Relaxed structures from a DFT study of an O vacancy near the interface of amorphous Al2O3 on amorphous SiO2

They can include metastable forms and reference structures, such as a clean host or a free molecule. Learned potentials proposed many of the starting structures, and made any amorphous part.

A periodic cell (Al52O147Si35), relaxed in r2SCAN:
234
Lattice="11 0 0 0 11 0 0 0 24.3453" pbc="T T T"
Al 5.351 0.9 0.016
Al 2.51 2.539 0.032
O 3.606 1.163 0.062
O 3.848 9.269 0.14
O 0.866 1.911 0.245
Si 6.945 7.222 0.342
O 3.114 5.979 0.353
Si 8.819 5.149 0.469
Al 6.003 3.886 0.559
Al 10.529 2.897 0.817
O 1.744 10.365 0.844
Al 0.201 0.365 0.961
Al 9.767 7.794 1.108
O 7.984 8.245 1.204
O 9.598 1.493 1.298
O 7.647 4.255 1.281
O 6.022 6.376 1.337
Al 3.482 10.72 1.336
O 9.577 6.042 1.638
O 1.879 8.002 1.563
O 5.196 0.317 1.693
O 2.794 3.206 1.684
Al 2.516 6.428 1.892
O 0.026 3.588 2.345
O 10.547 8.558 2.435
Al 4.314 3.361 2.607
Al 8.595 1.234 2.688
Al 1.276 9.37 2.667
O 7.552 10.835 2.743
O 0.37 10.996 2.723
Al 7.458 9.077 2.801
O 1.406 5.471 2.934
Al 1.68 3.607 3.018
Al 10.486 5.211 2.958
Al 5.506 6.746 2.953
O 3.049 10.159 3.003
O 7.186 2.297 3.11
Al 7.363 4.106 3.107
Al 5.971 0.889 3.211
O 3.756 6.531 3.197
O 5.94 8.38 3.183
O 4.571 2.003 3.733
O 8.959 4.42 3.712
O 6.33 5.392 3.918
O 1.693 2.101 4.031
O 8.519 8.44 4.042
Al 0.318 1.005 4.13
O 9.574 1.416 4.122
O 3.195 4.043 4.069
Al 10.297 8.061 4.216
O 10.337 6.319 4.302
O 1.044 8.663 4.363
Al 3.906 10.301 4.536
O 5.607 10.82 4.622
Al 3.091 5.753 4.678
Al 3.265 2.284 5.001
Al 9.251 5.226 5.329
O 3.611 8.818 5.489
O 3.061 0.508 5.589
Al 9.386 2.354 5.591
O 10.899 3.208 5.56
O 0.275 10.941 5.575
Al 7.937 8.213 5.725
O 4.415 5.707 5.801
Al 6.25 5.914 5.763
Al 1.916 8.359 5.83
O 8.036 6.385 5.87
O 2.017 6.596 6.011
O 8.386 3.706 6.078
O 8.02 10.024 6.093
Al 6.547 0.035 6.167
O 6.151 7.705 6.17
O 9.915 8.344 6.173
O 6.615 1.689 6.533
Al 9.738 10.386 6.502
Al 1.682 0.143 6.625
O 3.493 3.033 6.631
O 10.362 5.498 6.726
Al 4.76 8.563 6.807
O 9.454 1.19 6.881
O 6.108 4.613 7.045
Al 10.999 3.931 7.111
Al 7.118 3.184 7.16
O 5.634 10.021 7.22
Al 4.343 4.573 7.262
O 1.762 9.472 7.298
Al 9.9 6.963 7.596
O 1.33 1.44 7.75
O 1.573 4.263 7.721
Al 1.874 5.985 7.742
O 10.204 10.421 8.236
Al 2.537 2.821 8.278
O 3.544 5.879 8.327
Al 10.552 1.279 8.388
O 10.158 3.094 8.432
O 0.53 6.977 8.443
O 8.81 8.105 8.52
O 4.039 8.74 8.462
O 8.74 5.671 8.725
O 4.252 3.583 8.941
O 7.361 3.281 8.962
Al 2.472 9.361 8.985
Al 5.738 9.594 8.959
Al 8.964 9.692 9.25
O 7.35 10.381 9.305
Al 8.985 4.034 9.369
Al 7.778 6.978 9.389
O 6.256 7.906 9.604
O 5.073 0.089 9.708
Al 5.821 3.632 9.831
O 1.936 2.713 9.97
O 2.454 10.837 9.961
Al 3.701 5.344 10.141
O 10.852 1.002 10.219
O 1.776 5.441 10.23
Al 0.72 6.868 10.231
O 1.933 8.204 10.289
O 5.608 5.273 10.379
Al 6.683 0.626 10.504
Al 1.602 1.213 10.841
O 8.302 1.218 10.924
O 9.802 4.139 10.909
O 9.508 9.848 10.874
O 5.913 2.398 11.108
O 7.805 6.716 11.125
O 4.029 6.871 11.114
Al 4.043 10.811 11.113
Si 9.65 0.396 11.235
Al 5.884 6.96 11.201
O 10.343 7.229 11.163
Al 1.523 3.937 11.309
Si 2.952 7.975 11.618
O 3.338 4.134 11.698
O 3.703 9.313 11.899
O 5.818 10.915 11.938
O 3.079 0.939 12.096
Si 9.079 7.055 12.137
O 0.948 2.332 12.23
O 7.607 3.972 12.229
Si 9.191 4.271 12.405
Si 6.443 2.96 12.599
O 10.169 0.599 12.75
O 0.911 4.912 12.653
O 2.003 7.349 12.744
O 6.04 7.767 12.761
O 9.28 5.739 13.051
O 8.605 8.225 13.144
Si 10.784 1.981 13.347
O 5.329 3.871 13.342
Si 3.721 4.021 13.294
O 9.733 3.176 13.431
Si 6.11 0.24 13.498
O 6.867 1.689 13.51
Si 1.653 5.975 13.574
Si 3.248 1.089 13.734
Si 7.103 8.409 13.781
O 3.136 2.679 14.018
O 3.088 5.309 14.056
O 6.934 10.017 14.1
O 4.671 0.48 14.193
O 2.157 0.216 14.534
O 0.697 6.461 14.761
O 0.138 1.699 14.89
O 7.007 7.74 15.251
Si 1.052 0.615 15.658
Si 10.981 6.519 16.188
O 0.266 10.34 16.225
O 9.787 5.429 16.356
O 10.332 7.979 16.476
Si 6.847 7.843 16.848
O 1.757 1.319 16.904
O 1.134 6.239 17.271
O 5.383 7.301 17.273
Si 10.693 9.302 17.33
O 7.102 9.412 17.327
O 7.781 6.708 17.519
O 8.199 1.165 17.62
Si 8.821 5.495 17.665
O 1.634 3.721 17.82
O 8.155 3.997 17.843
O 3.223 8.327 18.032
O 9.449 9.948 18.127
Si 7.97 10.577 18.111
Si 1.771 2.184 18.244
Si 1.846 5.245 18.302
O 3.41 5.671 18.285
Si 4.227 7.086 18.352
Si 7.968 2.533 18.537
O 0.704 8.887 18.513
O 9.743 6.004 18.898
O 3.195 1.932 18.966
O 6.446 2.273 19.09
Si 2.18 8.892 19.124
O 0.648 1.644 19.317
O 2.516 10.412 19.482
O 7.241 10.805 19.567
O 8.96 2.557 19.85
O 1.113 5.341 19.756
O 4.759 7.162 19.9
Si 3.228 0.727 20.049
Si 6.239 0.991 20.082
Si 10.64 5.847 20.231
O 4.766 0.382 20.256
O 2.353 7.918 20.41
Si 0.693 1.405 20.946
O 9.741 4.838 21.105
Si 3.728 7.427 21.14
Si 9.516 3.276 21.207
O 10.837 7.089 21.204
O 2.283 1.207 21.31
O 10.843 0.181 21.555
O 6.493 1.561 21.556
O 10.971 2.686 21.613
O 4.27 8.718 21.969
O 3.549 6.148 22.105
O 9.614 9.071 22.145
O 8.417 3.071 22.386
Si 10.806 8.001 22.525
Si 7.537 1.781 22.724
Si 9.819 10.574 22.677
O 8.485 0.493 22.826
O 1.295 8.576 22.854
O 2.729 3.812 23.249
Si 5.017 9.182 23.305
O 5.712 10.609 23.296
Si 3.639 5.141 23.405
O 5.179 4.649 23.614
O 6.117 8.051 23.627
O 7.931 6.163 23.928
O 10.377 7.332 23.928
O 6.584 2.16 24.074
O 9.889 4.164 24.208
O 10.363 10.373 24.174
Al 2.088 8.824 24.34

A periodic cell (Al52O147Si35, charge -2), relaxed in r2SCAN:
234
Lattice="11 0 0 0 11 0 0 0 24.3453" pbc="T T T"
Al 2.129 8.74 0.066
O 3.414 1.118 0.164
Al 5.243 1.186 0.152
Al 2.532 2.63 0.177
O 3.843 9.277 0.163
O 0.854 2.017 0.327
Al 5.999 3.632 0.365
O 3.131 6.072 0.359
Si 6.892 7.363 0.365
Si 8.675 5.176 0.491
Al 10.441 2.928 0.846
Al 0.191 0.399 0.901
O 1.666 10.282 0.868
O 7.506 4.283 1.226
Al 9.695 7.765 1.169
O 9.541 1.475 1.257
O 7.964 8.332 1.257
Al 3.433 10.722 1.347
O 5.928 6.62 1.373
O 1.888 7.986 1.641
O 5.133 0.287 1.734
O 9.443 6.047 1.67
O 2.819 3.391 1.789
Al 2.48 6.387 1.928
Al 4.519 3.357 2.441
O 10.903 3.548 2.425
O 10.507 8.549 2.452
Al 1.224 9.386 2.647
Al 8.525 1.271 2.66
O 0.269 10.991 2.678
O 1.24 5.487 2.803
Al 7.377 9.122 2.846
O 7.506 10.861 2.775
Al 10.357 5.193 2.959
Al 5.431 6.848 3.021
O 2.969 10.196 3.024
O 7.126 2.307 3.101
Al 1.608 3.658 3.083
Al 7.044 4.201 3.082
Al 5.907 0.937 3.209
O 3.673 6.535 3.287
O 5.837 8.502 3.283
O 4.468 2.071 3.726
O 8.752 4.462 3.721
O 1.653 2.037 3.945
Al 0.253 1.016 4.075
O 9.504 1.419 4.111
O 6.412 5.727 4.07
O 8.46 8.46 4.074
Al 10.248 8.078 4.214
O 10.236 6.33 4.301
O 2.762 4.119 4.427
O 0.983 8.695 4.372
Al 3.854 10.391 4.523
O 5.553 10.914 4.661
Al 3.064 5.79 4.79
Al 3.171 2.38 4.987
Al 9.132 5.274 5.314
O 3.567 8.901 5.498
O 3.018 0.576 5.611
Al 9.332 2.381 5.558
O 10.885 3.153 5.554
O 0.228 10.977 5.563
Al 6.229 6.018 5.848
Al 7.905 8.289 5.759
Al 1.873 8.426 5.822
O 4.401 5.755 5.892
O 8.384 3.747 6.139
O 8.076 6.486 6.104
O 1.989 6.682 6.058
O 7.973 10.085 6.124
Al 6.5 0.108 6.178
O 6.132 7.79 6.244
O 9.886 8.413 6.18
Al 9.706 10.425 6.487
Al 1.634 0.197 6.602
O 6.588 1.743 6.611
O 3.516 3.018 6.722
O 10.344 5.497 6.686
Al 4.718 8.654 6.796
O 9.411 1.229 6.879
Al 10.964 3.935 7.069
O 6.102 4.68 7.132
Al 7.103 3.241 7.198
O 5.591 10.099 7.247
Al 4.325 4.596 7.305
O 1.72 9.526 7.306
Al 9.793 6.948 7.527
O 1.529 4.283 7.719
Al 1.812 6.01 7.729
O 1.288 1.462 7.77
O 10.166 10.46 8.236
Al 2.493 2.847 8.264
Al 10.51 1.31 8.368
O 10.15 3.121 8.444
O 3.474 5.9 8.362
O 0.449 6.971 8.442
O 8.78 8.119 8.536
O 4.016 8.775 8.473
O 8.728 5.684 8.766
O 7.358 3.302 9.011
O 4.234 3.658 9.028
Al 2.434 9.381 8.966
Al 5.719 9.613 8.96
Al 8.949 9.705 9.244
O 7.333 10.389 9.331
Al 8.986 4.051 9.384
Al 7.757 6.995 9.405
O 6.233 7.926 9.637
O 5.061 0.112 9.721
Al 5.822 3.661 9.867
O 1.917 2.741 9.973
O 2.427 10.843 9.967
Al 3.68 5.335 10.132
O 10.827 1.025 10.223
Al 0.672 6.876 10.207
O 1.734 5.455 10.28
O 1.897 8.212 10.28
O 5.615 5.294 10.437
Al 6.669 0.632 10.516
Al 1.581 1.233 10.812
O 9.784 4.142 10.942
O 9.501 9.859 10.874
O 8.283 1.222 10.959
O 5.911 2.404 11.136
O 7.796 6.741 11.148
O 4.004 6.878 11.107
Al 4.016 10.81 11.093
Si 9.639 0.406 11.238
Al 5.86 6.972 11.214
O 10.345 7.244 11.214
Al 1.508 3.952 11.326
Si 2.921 7.978 11.598
O 3.327 4.135 11.719
O 3.668 9.321 11.894
O 5.814 10.894 11.948
O 3.105 0.987 12.052
O 0.942 2.33 12.233
Si 9.067 7.064 12.159
O 7.599 3.967 12.297
Si 9.182 4.276 12.437
Si 6.439 2.94 12.628
O 0.92 4.892 12.713
O 10.156 0.606 12.759
O 2.007 7.351 12.754
O 6.013 7.747 12.797
O 9.27 5.747 13.079
O 8.583 8.227 13.177
Si 3.714 4.008 13.305
Si 10.784 1.982 13.353
O 5.317 3.834 13.379
Si 6.088 0.218 13.506
O 6.857 1.661 13.535
O 9.741 3.183 13.461
Si 1.684 5.976 13.588
Si 3.236 1.088 13.685
Si 7.078 8.386 13.814
O 3.108 2.668 14.024
O 3.12 5.311 14.072
O 6.884 9.991 14.143
O 4.643 0.476 14.188
O 2.108 0.167 14.383
O 0.779 6.471 14.809
O 0.157 1.698 14.897
O 7.004 7.697 15.279
Si 1.11 0.598 15.589
Si 0.099 6.5 16.25
O 0.318 10.37 16.238
O 9.897 5.423 16.404
O 10.475 7.968 16.535
O 2.002 1.298 16.718
Si 6.899 7.785 16.885
O 1.24 6.161 17.326
O 5.475 7.17 17.349
O 7.137 9.362 17.337
Si 10.778 9.325 17.354
O 8.257 1.116 17.518
O 7.904 6.699 17.534
Si 8.926 5.471 17.707
O 1.669 3.621 17.789
O 8.257 3.97 17.806
O 3.198 8.054 17.934
Si 1.903 2.07 18.117
O 9.492 9.912 18.112
Si 8.019 10.552 18.078
Si 1.92 5.12 18.338
O 3.505 5.488 18.355
Si 4.28 6.933 18.391
Si 8.066 2.484 18.455
O 0.804 8.996 18.543
O 3.297 1.895 18.915
O 0.767 1.346 19.049
O 6.53 2.268 18.973
O 9.816 5.949 18.976
Si 2.318 8.837 19.031
O 2.952 10.302 19.12
O 7.315 10.821 19.526
O 9.082 2.433 19.736
O 1.172 5.197 19.775
Si 3.383 0.617 19.919
O 4.771 7.154 19.928
Si 6.364 1.049 20.054
O 4.905 0.455 20.311
Si 10.706 5.673 20.312
O 2.413 7.994 20.405
Si 0.767 1.197 20.695
O 2.302 0.844 21.119
Si 9.733 3.037 21.117
O 9.756 4.626 21.095
O 0.301 2.636 21.24
Si 3.767 7.49 21.194
O 10.685 0.167 21.265
O 6.727 1.732 21.44
O 10.978 6.808 21.381
O 4.332 8.8 21.965
O 9.828 8.919 22.018
O 3.574 6.202 22.132
O 8.956 2.503 22.412
Si 9.832 10.456 22.479
O 8.311 0.017 22.584
Si 10.941 7.875 22.588
Si 7.705 1.507 22.683
O 1.431 8.431 22.885
O 2.813 3.851 23.325
Si 5.008 9.364 23.328
O 5.513 10.867 23.316
Si 3.708 5.2 23.456
O 5.273 4.785 23.62
O 6.195 8.306 23.637
O 10.469 10.553 23.925
O 6.888 2.025 24
O 7.888 6.293 23.961
O 10.424 7.386 24.024
O 9.774 4.206 24.238

A periodic cell (Al52O147Si35, charge -2), relaxed in r2SCAN:
234
Lattice="11 0 0 0 11 0 0 0 24.3453" pbc="T T T"
Al 2.495 8.376 0.118
Al 5.363 0.929 0.192
Al 2.616 2.942 0.195
O 2.931 6.28 0.222
Si 7.158 7.319 0.229
O 4.298 8.571 0.277
O 1.189 1.952 0.447
O 4.141 2.149 0.528
Si 8.895 5.069 0.471
Al 1.139 0.179 0.805
Al 5.874 4.793 0.833
O 2.565 10.155 0.751
Al 10.623 2.776 0.868
O 8.165 8.299 1.141
O 9.494 1.547 1.158
O 7.631 4.294 1.22
Al 9.897 7.686 1.235
O 6.166 6.533 1.254
O 9.59 5.966 1.684
O 5.169 0.163 1.785
O 2.769 3.828 1.787
O 2.034 7.902 1.766
Al 4.226 9.65 1.825
Al 2.546 6.22 1.989
Al 4.423 3.16 2.14
O 0.047 3.572 2.382
Al 8.545 1.265 2.529
O 10.663 8.484 2.533
O 0.73 10.836 2.525
O 5.716 8.651 2.573
Al 7.425 9.155 2.617
O 7.518 10.871 2.731
Al 1.423 9.163 2.868
O 7.134 2.276 3.107
Al 7.346 4.065 3.053
Al 10.436 5.148 3.056
O 1.293 5.55 3.088
Al 1.626 3.656 3.203
Al 5.916 0.895 3.273
O 3.815 6.442 3.274
Al 5.604 6.926 3.325
O 3.203 9.738 3.292
O 4.51 2.12 3.614
O 6.469 5.399 3.72
O 8.953 4.25 3.764
O 8.455 8.449 3.846
Al 0.367 0.864 3.915
O 9.646 1.359 3.915
O 1.726 1.966 3.872
O 10.066 6.32 4.315
Al 10.256 8.05 4.266
O 2.79 4.038 4.488
O 1.031 8.565 4.515
O 5.544 10.855 4.694
Al 3.029 5.737 4.78
Al 3.916 10.17 4.833
Al 3.212 2.315 4.981
O 6.106 7.654 4.955
Al 9.391 2.407 5.338
Al 8.989 5.257 5.342
O 0.242 10.905 5.446
O 10.922 3.217 5.454
Al 7.781 8.258 5.464
O 3.014 0.495 5.629
O 4.393 5.6 5.834
O 3.593 8.72 5.803
O 8.299 3.653 6.047
Al 1.881 8.31 5.995
O 7.929 10.027 5.963
O 1.944 6.557 6.099
O 9.817 8.42 6.074
Al 6.069 6.24 6.236
O 7.963 6.547 6.156
Al 6.465 10.978 6.257
Al 9.652 10.391 6.373
Al 1.575 0.146 6.582
O 9.417 1.224 6.664
O 6.473 1.613 6.711
O 3.48 2.917 6.731
O 10.199 5.463 6.688
Al 10.902 3.92 7.012
Al 4.747 8.208 7.131
Al 7.051 3.144 7.165
O 6.048 4.588 7.191
O 5.66 9.77 7.217
Al 4.27 4.517 7.291
O 1.619 9.51 7.365
Al 9.631 6.925 7.523
O 1.205 1.43 7.718
O 1.46 4.227 7.692
Al 1.736 5.942 7.79
O 10.023 10.483 8.146
Al 2.423 2.798 8.249
Al 10.413 1.301 8.27
O 3.418 5.886 8.339
O 10.042 3.101 8.358
O 0.347 6.953 8.398
O 8.664 8.129 8.515
O 8.598 5.696 8.736
O 3.935 8.858 8.667
O 7.316 3.249 8.993
O 4.146 3.648 9.022
Al 2.334 9.417 9.025
Al 5.633 9.672 9.002
Al 8.828 9.725 9.191
Al 8.909 4.061 9.331
Al 7.545 7.014 9.317
O 7.251 10.501 9.27
O 4.971 0.209 9.681
Al 5.769 3.7 9.798
O 6.155 8.081 9.796
O 1.825 2.749 9.944
O 2.322 10.888 9.983
Al 3.626 5.352 10.114
O 10.727 1.046 10.159
O 1.65 5.473 10.2
Al 0.573 6.894 10.165
O 1.785 8.224 10.299
O 5.543 5.339 10.376
Al 6.586 0.722 10.476
Al 1.468 1.26 10.799
O 9.407 9.888 10.811
O 9.72 4.156 10.887
O 8.197 1.261 10.981
O 5.827 2.46 11.098
O 7.698 6.727 11.089
O 3.912 6.879 11.135
Al 3.935 10.851 11.067
Si 9.552 0.429 11.191
Al 5.78 7.012 11.245
O 10.256 7.263 11.163
Al 1.422 3.981 11.274
Si 2.835 8.001 11.602
O 3.232 4.165 11.691
O 3.587 9.35 11.865
O 5.733 10.938 11.903
O 3.023 1.013 12.052
Si 8.966 7.078 12.081
O 0.858 2.369 12.2
O 7.52 4.005 12.248
Si 9.104 4.304 12.379
Si 6.354 2.989 12.588
O 0.828 4.944 12.643
O 10.108 0.617 12.708
O 1.925 7.4 12.783
O 5.944 7.73 12.852
O 9.187 5.774 13.023
O 8.517 8.266 13.088
Si 10.696 2.008 13.308
O 5.235 3.893 13.337
Si 3.627 4.045 13.276
O 9.651 3.206 13.409
Si 6.019 0.252 13.462
O 6.764 1.709 13.501
Si 1.576 6.003 13.562
Si 3.178 1.121 13.677
Si 7.047 8.42 13.788
O 3.049 2.701 14.013
O 3.005 5.329 14.054
O 6.825 10.026 14.097
O 4.583 0.495 14.169
O 2.064 0.226 14.427
O 0.631 6.436 14.786
O 0.07 1.741 14.856
O 7.094 7.753 15.27
Si 1.011 0.653 15.578
Si 10.966 6.541 16.227
O 0.219 10.386 16.151
O 9.795 5.447 16.493
O 10.321 8.008 16.48
O 1.798 1.332 16.793
Si 6.888 7.857 16.857
O 5.41 7.299 17.216
O 1.136 6.308 17.307
O 7.107 9.435 17.313
Si 10.692 9.359 17.282
O 8.167 1.209 17.641
O 7.806 6.752 17.61
O 1.728 3.761 17.652
Si 8.85 5.542 17.816
O 3.221 8.33 17.909
O 8.198 4.037 18.015
Si 1.879 2.232 18.108
O 9.459 9.998 18.084
Si 7.975 10.603 18.097
O 3.43 5.692 18.246
Si 1.87 5.249 18.256
Si 4.234 7.113 18.278
O 0.744 9.013 18.442
Si 8.037 2.535 18.646
O 3.321 1.994 18.811
O 9.765 6.078 19.049
Si 2.237 8.994 19
O 0.766 1.749 19.204
O 6.563 2.296 19.305
O 2.672 10.508 19.256
O 7.292 10.756 19.564
O 1.134 5.214 19.708
O 4.748 7.242 19.817
Si 3.359 0.798 19.912
O 9.101 2.438 19.883
Si 6.376 0.943 20.208
O 4.858 0.443 20.251
Si 10.71 5.732 20.329
O 2.378 8.095 20.338
Si 0.826 1.403 20.809
O 9.768 4.692 21.122
Si 3.722 7.517 21.064
O 0.013 0.09 21.237
O 2.415 1.248 21.168
Si 9.606 3.122 21.287
O 0.071 6.828 21.419
O 0.105 2.591 21.623
O 6.722 1.249 21.714
O 3.453 6.2 21.936
O 4.401 8.667 21.959
O 10.056 8.972 22.213
O 8.576 2.804 22.476
Si 10.25 10.523 22.579
Si 0.14 7.848 22.671
O 8.808 0.211 22.798
Si 7.783 1.451 22.907
O 1.654 8.329 22.958
O 2.628 4.038 23.236
Si 3.544 5.359 23.329
Si 5.146 9.084 23.312
O 6.54 8.252 23.43
O 5.241 10.654 23.392
O 5.087 4.986 23.64
O 8.107 6.168 23.893
O 0.088 10.616 23.926
O 10.632 7.307 24.096
O 6.932 1.621 24.252
O 10.014 4.108 24.254

A periodic cell (Al52O147Si35, charge -1, net moment 1 μB), relaxed in r2SCAN:
234
Lattice="11 0 0 0 11 0 0 0 24.3453" pbc="T T T"
Al 2.393 8.319 0.079
Al 5.367 0.966 0.172
Al 2.609 2.927 0.249
O 2.857 6.328 0.177
Si 7.07 7.34 0.276
O 1.134 1.977 0.445
O 4.192 8.655 0.367
Si 8.766 5.054 0.512
O 4.143 2.152 0.579
O 2.371 10.216 0.639
Al 5.768 4.746 0.7
Al 0.911 0.217 0.752
Al 10.556 2.766 0.875
O 9.553 1.427 1.186
O 5.995 6.525 1.228
O 7.487 4.335 1.266
Al 9.802 7.67 1.253
O 8.051 8.23 1.278
Al 3.849 9.953 1.632
O 5.161 0.112 1.744
O 9.516 5.952 1.687
O 1.875 7.907 1.73
O 2.73 3.818 1.83
Al 2.4 6.202 1.935
Al 4.435 3.245 2.235
O 10.951 3.519 2.418
Al 8.546 1.189 2.537
O 0.617 10.823 2.498
O 10.499 8.486 2.585
Al 7.39 9.062 2.829
O 7.524 10.783 2.767
Al 5.419 6.823 2.945
Al 1.257 9.145 2.851
O 7.132 2.194 3.024
Al 10.329 5.099 3.041
O 1.186 5.516 3.023
O 5.744 8.518 2.957
Al 5.921 0.858 3.228
Al 1.556 3.661 3.222
Al 7.091 4.055 3.155
O 3.691 6.406 3.199
O 3.058 9.836 3.196
O 4.444 2.018 3.588
O 8.777 4.3 3.773
Al 0.343 0.853 3.903
O 1.682 1.972 3.9
O 9.622 1.339 3.959
O 6.427 5.766 3.959
O 8.365 8.38 4.106
O 10.122 6.264 4.335
Al 10.179 7.992 4.323
O 2.765 4.059 4.493
O 0.958 8.54 4.506
Al 3.879 10.273 4.675
O 5.558 10.846 4.677
Al 3.024 5.752 4.786
Al 3.217 2.33 4.965
Al 9.414 2.413 5.358
O 10.895 3.34 5.394
Al 9.124 5.202 5.387
O 0.272 10.891 5.45
O 3.03 0.53 5.606
O 3.557 8.8 5.626
O 4.404 5.729 5.838
Al 6.221 5.971 5.778
Al 7.889 8.236 5.82
Al 1.86 8.337 5.957
O 8.414 3.663 6.139
O 8.024 6.414 6.092
O 1.984 6.597 6.121
O 7.975 10.06 6.125
Al 6.498 0.049 6.22
O 6.112 7.752 6.197
O 9.843 8.364 6.184
Al 9.704 10.454 6.417
Al 1.617 0.162 6.573
O 6.558 1.677 6.649
O 9.525 1.263 6.702
O 3.558 2.951 6.703
O 10.326 5.489 6.742
Al 4.72 8.534 6.904
Al 10.994 3.924 7.015
O 6.106 4.625 7.057
Al 7.108 3.185 7.17
Al 4.339 4.561 7.266
O 1.686 9.521 7.35
O 5.583 10.018 7.26
Al 9.799 6.925 7.596
O 1.281 1.456 7.703
O 1.561 4.237 7.682
Al 1.829 5.957 7.823
Al 2.527 2.809 8.241
O 10.109 10.502 8.172
Al 10.511 1.324 8.308
O 3.531 5.895 8.34
O 10.152 3.117 8.385
O 0.459 6.986 8.455
O 8.75 8.132 8.516
O 3.992 8.765 8.543
O 8.727 5.707 8.771
O 7.368 3.306 8.979
O 4.25 3.646 8.998
Al 2.414 9.389 9.01
Al 5.698 9.63 8.997
Al 8.921 9.73 9.206
Al 8.995 4.054 9.339
O 7.31 10.414 9.32
Al 7.738 7.008 9.409
O 6.217 7.939 9.635
O 5.041 0.136 9.722
Al 5.836 3.671 9.84
O 1.93 2.732 9.938
O 2.414 10.858 9.978
Al 3.711 5.341 10.121
O 10.825 1.041 10.17
O 1.744 5.46 10.183
Al 0.672 6.887 10.225
O 1.886 8.219 10.313
O 5.62 5.308 10.409
Al 6.657 0.665 10.512
Al 1.569 1.245 10.805
O 9.508 9.876 10.822
O 8.282 1.238 10.935
O 9.783 4.157 10.898
O 5.906 2.422 11.115
O 7.78 6.76 11.146
O 3.996 6.876 11.127
Al 4.011 10.831 11.11
Si 9.642 0.422 11.194
Al 5.854 6.985 11.225
O 10.328 7.261 11.195
Al 1.51 3.963 11.271
Si 2.921 7.987 11.625
O 3.315 4.158 11.691
O 3.677 9.33 11.893
O 5.809 10.922 11.944
O 3.087 0.995 12.066
Si 9.057 7.083 12.149
O 0.934 2.367 12.192
O 7.585 3.997 12.245
Si 9.17 4.296 12.39
Si 6.428 2.975 12.606
O 0.898 4.945 12.616
O 10.178 0.619 12.71
O 1.991 7.38 12.781
O 6.015 7.778 12.794
O 9.259 5.759 13.053
O 8.589 8.259 13.153
Si 10.775 2.008 13.307
O 5.303 3.878 13.345
Si 3.696 4.035 13.284
O 9.719 3.196 13.409
Si 6.093 0.253 13.501
O 6.852 1.702 13.517
Si 1.633 5.985 13.57
Si 3.238 1.114 13.697
Si 7.09 8.422 13.801
O 3.107 2.696 14.012
O 3.065 5.318 14.054
O 6.898 10.027 14.129
O 4.651 0.507 14.189
O 2.126 0.212 14.432
O 0.148 1.748 14.849
O 0.668 6.412 14.774
O 7.044 7.726 15.262
Si 1.065 0.644 15.58
O 0.248 10.387 16.133
Si 10.969 6.538 16.205
O 10.322 8.011 16.416
O 9.793 5.448 16.459
O 1.852 1.333 16.785
Si 6.862 7.847 16.857
O 5.396 7.287 17.248
Si 10.677 9.356 17.239
O 1.125 6.318 17.301
O 7.074 9.427 17.297
O 8.126 1.202 17.586
O 1.708 3.772 17.622
O 7.803 6.747 17.583
Si 8.839 5.53 17.779
O 3.189 8.317 17.901
O 8.178 4.028 17.962
O 9.433 10.001 18.018
Si 1.876 2.25 18.093
Si 7.949 10.602 18.062
Si 1.853 5.252 18.248
O 3.414 5.689 18.261
Si 4.206 7.114 18.296
O 0.702 8.994 18.416
Si 7.999 2.527 18.59
O 3.303 2.035 18.831
O 9.748 6.058 19.019
Si 2.196 9.011 18.965
O 0.742 1.76 19.161
O 6.52 2.292 19.245
O 2.625 10.537 19.155
O 7.286 10.77 19.54
O 1.115 5.213 19.698
O 9.062 2.416 19.827
O 4.687 7.27 19.846
Si 3.326 0.789 19.873
O 4.824 0.392 20.178
Si 6.328 0.943 20.153
Si 10.681 5.712 20.305
O 2.324 8.167 20.339
Si 0.785 1.368 20.754
O 10.942 0.052 21.127
O 2.367 1.189 21.136
O 9.747 4.659 21.084
Si 3.63 7.525 21.068
Si 9.574 3.091 21.229
O 0.01 6.792 21.422
O 0.06 2.54 21.591
O 6.604 1.291 21.671
O 3.278 6.186 21.88
O 4.308 8.602 22.056
O 9.958 8.947 22.129
O 8.534 2.792 22.414
Si 10.151 10.505 22.458
Si 0.033 7.844 22.644
O 8.703 0.187 22.652
Si 7.721 1.45 22.818
O 1.544 8.326 22.936
O 2.603 4.027 23.288
Si 3.47 5.377 23.276
Si 5.051 9.118 23.367
O 5.112 10.692 23.388
O 5.051 5.11 23.501
O 6.462 8.325 23.527
O 10.96 10.636 23.818
O 7.987 6.176 23.939
O 10.503 7.359 24.088
O 6.938 1.614 24.208
O 9.863 4.071 24.291
